Relaxed structures: NiAl(110) on La2O3(0001) (A-type sesquioxide structure)

The metal film is strained to fit the substrate, and the learned potential PET-MAD placed it. DFT then relaxed the substrate's upper half and the film's two nearest planes, with the rest of the film rigid.

The substrate's slab alone (28 La and 42 O atoms), relaxed in r2SCAN+rVV10:
70
Lattice="0 6.8046 0 -13.7503 3.4023 0 0 0 29.9127" pbc="T T F"
O -7.852 2.272 5.5
O -3.923 2.272 5.5
O -13.745 5.675 5.5
O -9.816 5.675 5.5
O -5.888 5.675 5.5
O -1.959 5.675 5.5
O -11.781 9.077 5.5
La -1.947 1.147 6.103
La -11.769 4.549 6.103
La -7.84 4.549 6.103
La -3.911 4.549 6.103
La -13.733 7.951 6.103
La -9.804 7.951 6.103
La -5.875 7.951 6.103
O -9.841 3.388 7.606
O -5.912 3.388 7.606
O -1.983 3.388 7.606
O -11.805 6.79 7.606
O -7.876 6.79 7.606
O -3.948 6.79 7.606
O -0.019 6.79 7.606
La -7.853 2.271 9.084
La -3.925 2.271 9.084
La -13.746 5.673 9.084
La -9.818 5.673 9.084
La -5.889 5.673 9.084
La -1.96 5.673 9.084
La -11.782 9.076 9.084
O -1.964 1.134 9.743
O -11.786 4.536 9.743
O -7.857 4.536 9.743
O -3.929 4.536 9.743
O 0 4.536 9.743
O -9.822 7.939 9.743
O -5.893 7.939 9.743
O -7.857 2.268 11.527
O -3.929 2.268 11.527
O 0 2.268 11.527
O -9.822 5.671 11.527
O -5.893 5.671 11.527
O -1.964 5.671 11.527
O -11.786 9.073 11.527
La -1.964 1.132 12.184
La -11.785 4.534 12.184
La -7.856 4.534 12.184
La -3.928 4.534 12.184
La 0.001 4.534 12.184
La -9.821 7.937 12.184
La -5.892 7.937 12.184
O -0.005 0.007 13.666
O -9.827 3.409 13.666
O -5.898 3.409 13.666
O -1.969 3.409 13.666
O -11.791 6.812 13.666
O -7.862 6.812 13.666
O -3.934 6.812 13.666
La -7.859 2.256 15.169
La -3.93 2.256 15.169
La -0.002 2.256 15.169
La -9.823 5.658 15.169
La -5.895 5.658 15.169
La -1.966 5.658 15.169
La -11.788 9.061 15.169
O -1.968 1.128 15.774
O -11.789 4.53 15.774
O -7.861 4.53 15.774
O -3.932 4.53 15.774
O -0.003 4.53 15.774
O -9.825 7.933 15.774
O -5.896 7.933 15.774

The strained film alone (32 Al and 32 Ni atoms), relaxed in r2SCAN+rVV10:
64
Lattice="0 6.8046 0 -13.7503 3.4023 0 0 0 29.9127" pbc="T T F"
Al -2.569 2.955 17.936
Al -7.725 3.381 17.936
Al -12.882 3.806 17.936
Al -0.85 5.082 17.936
Al -6.007 5.507 17.936
Al -11.163 5.932 17.936
Al -4.288 7.633 17.936
Al -9.444 8.059 17.936
Ni -1.71 0.616 18.086
Ni -5.147 3.168 18.086
Ni -10.304 3.593 18.086
Ni -3.428 5.294 18.086
Ni -8.585 5.72 18.086
Ni -13.741 6.145 18.086
Ni -6.866 7.846 18.086
Ni -12.022 8.271 18.086
Al -0.85 1.679 20.036
Al -6.007 2.105 20.036
Al -4.288 4.231 20.036
Al -9.444 4.656 20.036
Al -2.569 6.357 20.036
Al -7.726 6.783 20.036
Al -12.882 7.208 20.036
Al -11.163 9.335 20.036
Ni -3.429 1.892 20.054
Ni -8.585 2.317 20.054
Ni -1.71 4.019 20.054
Ni -6.866 4.444 20.054
Ni -12.023 4.869 20.054
Ni -5.147 6.57 20.054
Ni -10.304 6.996 20.054
Ni -13.741 9.547 20.054
Ni -1.709 0.616 22.079
Al -2.568 2.955 22.079
Ni -5.146 3.167 22.079
Al -7.725 3.38 22.079
Ni -10.303 3.593 22.079
Al -12.881 3.805 22.079
Al -0.849 5.081 22.079
Ni -3.428 5.294 22.079
Al -6.006 5.506 22.079
Ni -8.584 5.719 22.079
Al -11.162 5.932 22.079
Ni -13.741 6.144 22.079
Al -4.287 7.633 22.079
Ni -6.865 7.846 22.079
Al -9.443 8.058 22.079
Ni -12.022 8.271 22.079
Al -0.849 1.679 24.099
Ni -3.428 1.891 24.099
Al -6.006 2.104 24.099
Ni -8.584 2.317 24.099
Ni -1.709 4.018 24.099
Al -4.287 4.231 24.099
Ni -6.865 4.443 24.099
Al -9.444 4.656 24.099
Ni -12.022 4.868 24.099
Al -2.568 6.357 24.099
Ni -5.146 6.57 24.099
Al -7.725 6.782 24.099
Ni -10.303 6.995 24.099
Al -12.881 7.208 24.099
Al -11.162 9.334 24.099
Ni -13.74 9.547 24.099
